Relaxed surfaces of NdMg3 (Fm-3m)

Miller indices refer to the conventional cell with roughly a = 7.4 Å. A slab's termination, or an adsorbate's site, needn't be the most stable one. Unless it was free, the lattice is the bulk crystal's, which may come from another functional.

A (110) slab with H added as an adsorbate (HMg24Nd8), relaxed in RPBE with the first 16 atoms held:
33
Lattice="5.3056 7.5033 0 -5.3056 7.5033 0 0 0 23.4785" pbc="T T F"
Mg -2.653 5.606 6.109
Mg 2.653 5.606 6.109
Mg -2.653 9.401 6.109
Mg 2.653 9.401 6.109
Nd 0 0 6.707
Mg 0 3.752 6.671
Nd 0 7.503 6.707
Mg 0 11.255 6.671
Nd -2.653 3.752 8.802
Nd 2.653 3.752 8.802
Mg -2.653 7.503 9.016
Mg 2.653 7.503 9.016
Mg 0 1.854 9.397
Mg 0 5.65 9.397
Mg 0 9.357 9.397
Mg 0 13.153 9.397
Mg -2.671 5.619 11.589
Mg 2.627 5.587 11.573
Mg -2.664 9.401 11.603
Mg 2.638 9.434 11.635
Mg -0.005 3.759 11.957
Mg -0.004 11.271 11.974
Nd 5.275 7.499 12.094
Nd -0.003 7.49 12.169
Nd -2.697 3.871 14.331
Mg -2.669 7.395 14.309
Mg 2.681 7.437 14.285
Nd -2.617 11.261 14.286
Mg -0.004 1.882 14.74
Mg 0.052 5.644 14.849
Mg 0.016 9.334 14.829
Mg 0.03 13.206 14.887
H -3.364 5.72 15.512
